Relaxed structures: amorphous In37Sn29Mg18Ga16 oxide

A learned potential made each cell by melting and quenching, and DFT then relaxed it at 0 K.

A cell of the glass, with its volume free (Ga6In14Mg7O59Sn11), relaxed in r2SCAN+rVV10:
97
Lattice="10.5582 0 0 0 10.5582 0 0 0 10.5582" pbc="T T T"
O 4.877 0.853 0.179
O 6.708 8.892 0.198
O 1.456 5.788 0.349
In 6.735 5.137 0.572
O 5.066 6.374 0.558
Mg 8.59 10.145 0.746
In 9.999 4.853 0.822
O 8.405 6.565 0.774
O 3.312 8.131 0.923
In 6.869 2.004 0.983
O 10.279 0.56 1.091
O 0.55 2.967 1.088
In 2.384 4.091 1.235
O 0.595 8.123 1.177
O 2.26 0.305 1.471
O 8.386 3.435 1.643
Sn 5.183 8.013 1.761
Ga 1.979 7.098 1.876
Sn 3.981 1.027 2.247
O 7.982 0.756 2.253
Sn 0.71 9.738 2.353
Ga 8.928 7.343 2.462
O 5.638 2.045 2.613
Sn 9.609 2.08 2.606
O 3.062 2.778 2.633
O 6.262 5.078 2.625
O 10.223 5.953 2.609
O 9.277 9.141 2.561
O 2.702 5.597 2.665
O 4.968 9.841 2.671
O 6.939 7.953 2.755
O 1.924 8.506 3.414
Mg 7.437 9.805 3.41
O 0.405 0.675 3.692
O 0.209 3.366 3.693
O 4.573 7.351 3.796
In 6.137 3.454 3.94
Mg 1.815 2.264 4.073
Ga 3.525 5.846 4.25
In 6.561 6.381 4.229
O 3.391 0.84 4.347
O 8.652 6.994 4.35
In 9.886 5.055 4.486
In 3.706 9.287 4.456
O 8.743 1.754 4.568
O 7.834 4.328 4.843
O 4.853 4.794 5.088
Ga 9.837 0.39 5.201
O 8.344 9.74 5.245
O 2.211 6.096 5.522
O 6.223 1.927 5.614
O 5.627 9.538 5.635
O 2.424 3.058 5.829
Ga 8.283 2.867 6
In 4.176 1.854 6.1
Sn 8.656 7.804 6.22
O 9.9 6.079 6.348
O 6.745 6.86 6.279
O 3.133 8.837 6.37
O 0.606 0.652 6.452
O 10.082 3.387 6.53
Mg 1.533 7.689 6.478
Sn 6.894 0.124 6.584
O 10.376 8.712 6.753
Mg 5.054 8.101 6.94
In 2.99 4.91 7.026
O 8.503 1.105 7.241
Sn 1.166 2.387 7.311
In 6.167 5.086 7.451
O 4.582 3.536 7.644
O 7.75 3.77 7.563
O 4.43 6.283 7.729
O 7.62 8.876 7.769
O 3.022 1.304 7.861
Sn 9.861 4.881 7.972
O 5.677 0.85 8.119
Mg 2.911 9.786 8.101
O 1.335 4.29 8.161
In 10.053 10.302 8.161
O 2.13 7.533 8.429
O 4.688 8.998 8.777
O 0 1.772 8.917
Mg 8.435 2.345 8.917
O 9.671 6.706 8.855
Sn 4.502 2.261 9.222
O 6.887 6.08 9.151
O 1.373 10.103 9.344
In 3.868 7.181 9.595
Sn 7.968 7.673 9.558
Ga 5.93 10.211 9.633
O 9.209 4.057 9.651
In 0.651 7.875 9.741
O 9.388 9.112 9.817
O 7.635 0.824 9.978
O 2.801 2.671 10.218
O 5.943 3.382 10.201
Sn 1.225 1.311 10.519

A cell of the glass, with its volume free (Ga6In14Mg7O59Sn11), relaxed in r2SCAN+rVV10:
97
Lattice="10.7217 0 0 0 10.7217 0 0 0 10.7217" pbc="T T T"
O 5.178 2.139 0.229
O 9.841 4.497 0.297
O 4.769 10.039 0.5
O 1.962 5.547 0.577
O 6.94 7.28 0.634
O 9.664 7.633 0.715
O 7.613 10.016 0.717
O 1.967 1.195 0.867
O 4.989 5.071 1.492
Sn 6.227 3.441 1.635
In 3.986 1.009 1.652
O 10.021 1.902 1.671
Sn 3.359 6.272 1.817
In 6.044 8.827 1.837
O 2.449 8.434 1.853
Sn 8.771 0.345 1.978
In 8.384 6.48 2.008
O 10.572 10.108 2.095
O 7.245 1.728 2.214
Sn 10.152 3.926 2.18
O 8.075 4.428 2.431
In 0.422 8.061 2.387
Ga 0.907 1.022 2.457
O 10.387 6.057 2.719
O 1.253 3.296 2.821
O 4.839 2.498 2.865
O 4.625 7.55 2.895
O 2.621 0.438 3.256
O 7.319 7.72 3.318
O 5.077 10.169 3.256
O 2.515 5.943 3.589
Sn 3.258 9.172 3.659
O 8.126 10.461 3.725
O 6.03 4.57 4.033
In 6.409 0.925 4.13
O 0.314 1.017 4.32
O 9.938 3.923 4.274
O 1.324 8.642 4.296
Mg 7.961 4.308 4.43
In 5.834 6.626 4.424
Ga 4.684 3.448 4.51
Sn 1.348 4.571 4.481
Mg 7.838 8.908 4.854
Mg 2.247 1.686 4.973
O 2.983 3.52 5.037
O 7.942 2.576 5.4
O 3.626 8.119 5.351
O 5.197 1.953 5.484
Sn 9.896 2.214 5.487
O 7.964 5.841 5.649
In 0.173 9.92 5.581
O 9.456 8.398 5.68
O 0.818 6.036 5.8
Ga 1.975 7.48 6.021
O 6.358 8.17 5.995
O 7.024 0.051 6.124
O 2.528 0.169 6.086
O 0.826 3.1 6.125
O 5.187 5.869 6.297
O 9.883 0.654 6.723
In 9.702 6.589 6.713
Ga 4.64 7.577 6.895
In 6.683 1.915 7.037
O 1.087 8.756 7.061
Sn 6.893 5.368 7.305
Ga 6.488 9.493 7.281
O 3.033 6.966 7.591
Sn 3.481 0.181 7.756
O 4.723 9.237 7.849
O 6.132 3.663 7.907
Mg 1.151 3.417 8.003
O 8.807 4.882 7.973
O 5.144 1.091 8.384
Mg 9.143 0.44 8.476
O 2.585 2.056 8.601
O 6.67 6.855 8.648
O 1.071 5.199 8.717
O 9.819 7.523 8.687
Ga 0.603 8.798 8.804
O 7.553 9.78 8.754
O 7.777 1.682 9.051
O 10.539 2.33 9.073
Mg 4.564 2.93 9.126
O 4.199 4.788 9.303
O 2.413 10.186 9.291
Sn 2.75 6.091 9.376
O 10.506 10.298 9.546
In 8.711 3.496 9.554
Sn 1.188 1.062 9.792
In 8.174 8.155 9.884
O 1.554 7.767 9.965
In 6.309 0.48 10.129
In 5.738 5.842 10.314
In 0.059 6.178 10.306
O 7.034 4.189 10.644
O 4.07 7.173 10.673
Mg 3.138 8.916 10.686

A cell of the glass, with its volume free (Ga6In14Mg7O59Sn11), relaxed in r2SCAN+rVV10:
97
Lattice="10.633 0 0 0 10.633 0 0 0 10.633" pbc="T T T"
O 8.185 5.291 0.024
O 5.453 6.649 0.076
In 6.577 8.789 0.3
O 8.779 2.641 0.447
O 0.02 6.15 0.357
O 0.106 0.794 0.465
O 6.93 0.301 0.831
In 0.778 9.336 0.81
O 2.529 10.605 0.824
Sn 3.843 3.461 0.901
O 4.613 9.118 0.917
In 9.855 4.291 1.337
O 2.748 5.202 1.318
In 3.861 7.028 1.448
O 5.698 3.425 1.518
In 6.697 5.386 1.475
O 9.556 9.599 1.722
In 9.055 1.01 1.834
Mg 1.442 1.366 1.766
O 7.264 7.574 1.967
O 2.025 8.069 1.95
Mg 6.125 1.566 2.145
O 2.691 2.716 2.3
Sn 3.478 9.821 2.481
O 8.266 4.594 2.68
Ga 8.692 8.508 2.825
O 0.068 2.313 2.907
O 5.223 5.839 2.964
O 4.692 0.686 3.166
O 7.696 1.568 3.243
O 0.413 4.986 3.246
O 1.827 0.028 3.254
Mg 1.17 6.858 3.292
O 9.796 7.233 3.483
O 4.131 8.205 3.497
Sn 1.484 3.38 3.906
In 6.106 7.661 3.92
O 7.444 9.273 3.938
Sn 9.082 5.45 4.251
In 4.766 4.67 4.714
O 9.964 9.791 4.708
Ga 7.707 2.544 4.767
O 5.89 2.909 4.924
O 3.269 2.989 4.904
O 1.487 8.041 4.874
O 2.985 5.698 4.976
O 7.262 6.165 4.959
Sn 4.553 1.311 5.086
Sn 1.345 10.059 5.061
Mg 3.402 7.604 5.349
O 8.842 3.819 5.422
Ga 7.891 10.201 5.453
Ga 10.21 8.151 5.592
O 3.435 10.023 5.557
O 0.791 3.818 5.844
O 9.899 6.385 5.847
O 6.06 0.096 5.893
O 1.381 1.214 5.87
O 8.455 1.253 5.923
O 5.643 8.055 6.037
In 10.187 2.146 6.5
Mg 2.508 4.461 6.607
O 8.463 8.857 6.709
In 7.393 7.054 6.888
O 0.514 9.06 7.012
O 4.234 1.37 7.127
Sn 4.786 9.651 7.135
O 4.385 4.725 7.174
In 10.376 5.053 7.312
O 3.717 7.708 7.484
Ga 2.216 1.13 7.62
O 2.408 2.936 8.039
O 1.522 5.722 8.13
O 0.407 1.013 8.222
O 9.471 3.388 8.211
O 6.422 5.984 8.312
O 8.951 6.178 8.262
Sn 4.415 3.024 8.357
In 1.881 8.204 8.364
O 2.934 10.15 8.387
In 9.531 9.613 8.452
O 6.397 2.997 8.712
Sn 4.549 6.254 8.793
Mg 7.701 4.506 8.879
O 8.654 0.742 8.984
O 5.636 9.992 8.983
In 6.763 1.174 9.589
O 0.255 8.502 9.637
Sn 10.139 2.082 9.671
O 3.814 4.504 9.732
O 8.222 8.378 9.768
O 2.906 7.05 9.918
Ga 9.15 6.798 10.017
Mg 3.921 10.501 10.108
O 4.276 1.886 10.179
Sn 1.701 5.358 10.157
O 0.789 3.553 10.548

A cell of the glass, with its volume free (Ga6In14Mg7O59Sn11), relaxed in r2SCAN+rVV10:
97
Lattice="10.7864 0 0 0 10.7864 0 0 0 10.7864" pbc="T T T"
Sn 6.765 10.218 0.177
O 1.522 3.11 0.272
O 7.152 1.406 0.42
O 4.494 2.285 0.589
Mg 8.103 5.217 0.564
In 0.186 9.755 0.699
O 4.171 4.885 0.752
O 2.319 9.809 0.926
In 10.404 2.3 1.066
O 4.982 9.53 1.071
In 0.703 6.096 1.378
Sn 2.965 3.307 1.624
O 6.859 4.067 1.733
O 7.006 6.69 1.845
O 0.154 8.032 1.898
Sn 6.164 2.216 2.023
O 9.564 5.499 1.978
O 10.126 0.387 2.096
O 7.439 9.763 2.085
Sn 5.437 5.382 2.295
O 1.969 4.869 2.642
In 3.249 10.659 2.551
O 2.241 1.764 2.707
O 4.305 6.987 2.665
In 5.806 8.492 2.73
O 5.136 0.808 3.015
O 4.589 3.475 2.971
O 7.868 1.929 3.148
O 10.536 2.849 3.076
Ga 8.522 0.078 3.187
Sn 8.505 6.52 3.28
Mg 0.424 8.611 3.736
Mg 0.52 0.78 3.783
Mg 3.12 6.001 3.971
O 1.846 9.985 4.05
Sn 9.024 3.401 4.225
Mg 1.3 3.496 4.194
O 4.477 9.427 4.176
O 7.17 7.766 4.285
O 9.833 10.037 4.31
O 7.866 4.986 4.38
O 5.166 5.383 4.47
O 1.828 7.299 4.599
O 9.846 7.326 4.566
O 7.315 10.537 4.796
Ga 4.589 3.638 4.859
Sn 5.347 0.312 5.009
O 1.146 1.886 5.261
O 2.878 4.273 5.254
O 10.66 4.401 5.304
Sn 2.887 8.847 5.538
In 8.614 8.798 5.547
O 5.408 2.237 5.576
O 8.963 2.175 5.721
In 6.161 6.658 5.784
In 0.387 6.304 5.902
O 3.497 10.738 6.284
O 4.409 7.737 6.36
Ga 1.935 0.962 6.553
In 7.897 0.733 6.689
O 5.97 0.025 6.942
O 1.487 8.818 6.967
O 7.771 7.227 7.068
Mg 10.136 2.714 7.172
In 2.375 4.115 7.316
O 2.148 6.214 7.32
O 8.995 9.756 7.305
O 5.803 5.537 7.526
O 0.559 0.966 7.733
O 3.061 2.152 7.667
O 10.391 6.711 7.802
O 8.789 4.247 8.012
Sn 4.608 0.738 8.209
In 4.125 6.641 8.151
Ga 7.511 5.566 8.281
O 8.82 1.485 8.352
O 0.623 3.686 8.351
Sn 1.271 7.623 8.64
In 8.886 8.135 8.735
O 5.735 2.3 8.808
Mg 10.009 10.75 8.778
O 3.61 4.707 8.894
Ga 10.216 5.008 9.153
O 3.056 0.248 9.386
In 1.58 1.807 9.397
O 5.409 10.032 9.446
In 7.836 2.74 9.541
O 3.158 7.961 9.46
O 0.055 8.958 9.499
O 8.552 6.329 9.72
O 6.725 4.56 9.906
Sn 4.913 3.754 9.971
O 0.722 6.103 10.099
O 8.42 9.659 10.094
O 0.02 0.823 10.402
Ga 3.675 9.548 10.403
O 9.398 3.735 10.648

A cell of the glass, with its volume free (Ga7In15Mg7O62Sn11), relaxed in r2SCAN+rVV10:
102
Lattice="11.0306 0 0 0 11.0306 0 0 0 11.0306" pbc="T T T"
O 3.182 0.182 0.038
O 9.888 5.595 0.008
O 6.976 6.281 0.002
O 4.34 5.618 0.136
Mg 1.326 3.538 0.618
O 10.222 10.403 0.646
In 6.919 1.809 0.731
Ga 2.57 6.569 0.738
O 0.589 1.751 0.764
Sn 5.549 7.328 0.813
Sn 8.337 9.522 0.947
O 6.182 3.758 1.042
Mg 0.194 8.626 1.091
O 3.147 3.055 1.313
O 9.441 7.891 1.318
O 3.73 8.007 1.292
Mg 3.571 1.221 1.707
O 6.632 8.72 1.709
Ga 9.828 6.091 1.809
Sn 4.481 4.368 1.93
O 5.445 0.934 1.959
O 0.134 4.32 2.067
In 0.495 0.364 2.229
O 8.308 2.162 2.366
O 2.85 5.722 2.453
O 5.54 6.206 2.643
O 0.82 9.468 2.833
O 8.288 10.43 2.787
O 8.635 5.174 2.928
O 0.08 6.833 3.031
In 6.025 10.299 2.963
Sn 9.697 3.461 3.131
O 2.401 0.668 3.187
O 10.517 1.521 3.612
O 4.44 9.165 3.581
O 5.204 3.764 3.691
Mg 6.835 4.977 3.75
In 1.265 5.287 3.77
In 4.051 7.095 3.855
Sn 8.374 1.025 4.055
Sn 2.74 10.02 4.256
In 10.861 8.457 4.375
O 0.065 3.881 4.714
O 2.319 8.082 4.657
O 6.666 0.131 4.795
O 8.487 3.021 4.817
In 1.026 1.802 5.032
O 2.93 5.528 5.171
O 1.155 10.613 5.444
O 2.869 2.536 5.501
O 8.981 8.23 5.478
O 9.24 0.098 5.584
In 4.482 3.973 5.61
O 6.188 5.408 5.638
O 3.954 10.651 5.752
O 0.434 7.288 6.029
In 7.64 9.799 6.076
O 4.39 7.475 6.3
In 9.696 3.727 6.405
Ga 3.722 1.244 6.527
Sn 2.388 7.069 6.567
O 0.117 2.163 6.878
O 5.121 2.382 6.92
Sn 6.056 6.645 7.197
Sn 9.841 7.488 7.193
Mg 4.372 9.397 7.176
Ga 1.292 10.166 7.317
O 10.153 5.413 7.411
O 6.27 8.786 7.357
O 10.56 9.596 7.507
In 9.672 0.557 7.577
O 2.518 8.841 7.725
O 2.348 0.728 7.814
O 8.598 2.49 7.802
O 7.935 6.951 7.909
Mg 6.696 1.789 7.961
O 7.648 10.977 7.955
O 2.138 5.869 8.097
Ga 1.154 2.203 8.498
O 5.12 5.385 8.453
O 4.932 10.829 8.572
O 0.052 0.748 9.128
O 10.33 7.396 9.132
O 2.72 2.996 9.195
O 8.035 4.718 9.288
Mg 3.305 4.938 9.339
In 0.389 5.61 9.281
Sn 6.572 9.808 9.284
Ga 9.184 3.342 9.413
O 0.01 3.495 9.415
In 3.988 1.402 9.574
O 5.901 2.337 9.745
Sn 8.571 6.673 9.925
In 6.144 4.493 10.111
O 5.151 8.488 10.065
O 8.07 8.672 10.077
In 3.238 9.24 10.585
O 8.813 2.061 10.669
Ga 10.312 1.005 10.758
O 1.813 5.221 10.758
O 7.163 10.874 10.949
O 1.586 8.006 10.951

A cell of the glass, with its volume free (Ga6In14Mg7O61Sn12), relaxed in r2SCAN+rVV10:
100
Lattice="10.8212 0 0 0 10.8212 0 0 0 10.8212" pbc="T T T"
O 4.849 5.667 0.037
O 8.093 7.635 0.253
O 1.572 10.524 0.372
O 9.797 9.614 0.459
Ga 0.151 3.994 0.552
O 0.845 2.248 0.723
In 8.084 2.699 0.711
Mg 8.294 5.699 0.824
Sn 3.153 9.25 0.906
Sn 10.443 0.592 1.028
In 5.663 0.955 0.95
In 3.438 4.263 1.036
O 5.179 8.622 1.008
O 1.523 4.846 1.414
O 3.521 2.081 1.619
O 6.167 3 1.648
O 9.426 3.984 1.57
O 2.943 7.487 1.814
O 9.865 6.376 1.932
Sn 9.405 8.301 1.869
O 8.634 1.081 1.976
In 5.099 6.789 2.043
O 7.057 5.692 2.46
In 1.212 6.526 2.538
O 0.407 8.421 2.737
O 4.253 4.989 2.758
O 3.136 10.283 2.767
O 5.636 0.342 2.98
O 0.265 0.391 2.955
O 8.232 9.022 3.268
Sn 5.981 4.124 3.376
Mg 9.097 4.864 3.386
Sn 3.507 1.471 3.498
In 7.669 0.188 3.628
O 5.658 7.682 3.829
In 1.461 9.589 3.965
O 7.726 3.54 4.11
In 4.724 9.411 4.134
O 1.863 2.43 4.251
Mg 7.527 7.5 4.328
O 4.795 2.689 4.423
O 1.55 5.816 4.515
Sn 10.8 1.48 4.618
O 10.198 3.518 4.603
O 9.113 6.373 4.692
O 2.937 8.329 4.753
O 8.85 1.143 5.111
O 3.741 0.286 5.194
O 5.506 5.063 5.208
Sn 1.104 4.07 5.535
O 6.396 10.225 5.453
O 0.84 10.699 5.539
Sn 2.76 6.741 5.925
Sn 8.281 2.981 5.953
Ga 4.647 3.714 6.162
Sn 5.329 0.932 6.308
O 7.324 7.693 6.331
O 2.885 4.579 6.406
O 0.605 2.284 6.549
O 6.392 2.566 6.529
Ga 9.391 6.205 6.461
In 2.173 0.882 6.871
O 8.069 4.829 6.913
In 6.226 6.065 6.857
O 0.073 5.088 6.951
O 3.876 2.211 7.098
O 4.343 7.144 7.067
O 1.444 7.449 7.263
Ga 6.827 9.159 7.31
O 8.879 2.374 7.826
O 3.05 10.107 7.784
O 5.101 4.701 8.036
O 5.873 10.778 7.951
O 9.493 6.787 8.216
O 8.32 9.788 8.174
Mg 2.856 3.63 8.396
Mg 10.621 1.531 8.474
O 0.147 10.275 8.528
Sn 1.616 8.97 8.597
Mg 8.97 4.347 8.659
Ga 0.588 6.044 8.697
O 1.747 1.891 8.849
O 5.916 8.246 8.93
In 7.749 0.77 9.034
Mg 4.537 9.813 9.002
O 2.334 5.407 9.065
In 4.025 6.598 9.13
In 9.563 8.623 9.333
O 10.593 4.591 9.697
O 0.577 7.674 9.794
O 3.218 8.459 9.811
In 5.776 3.964 9.86
O 6.516 2.058 10.078
O 3.733 3.11 10.126
O 9.477 1.47 10.217
O 7.75 4.504 10.19
O 4.082 0.076 10.646
Sn 2.53 1.456 10.648
Ga 6.616 8.676 10.641
O 6.976 10.449 10.732
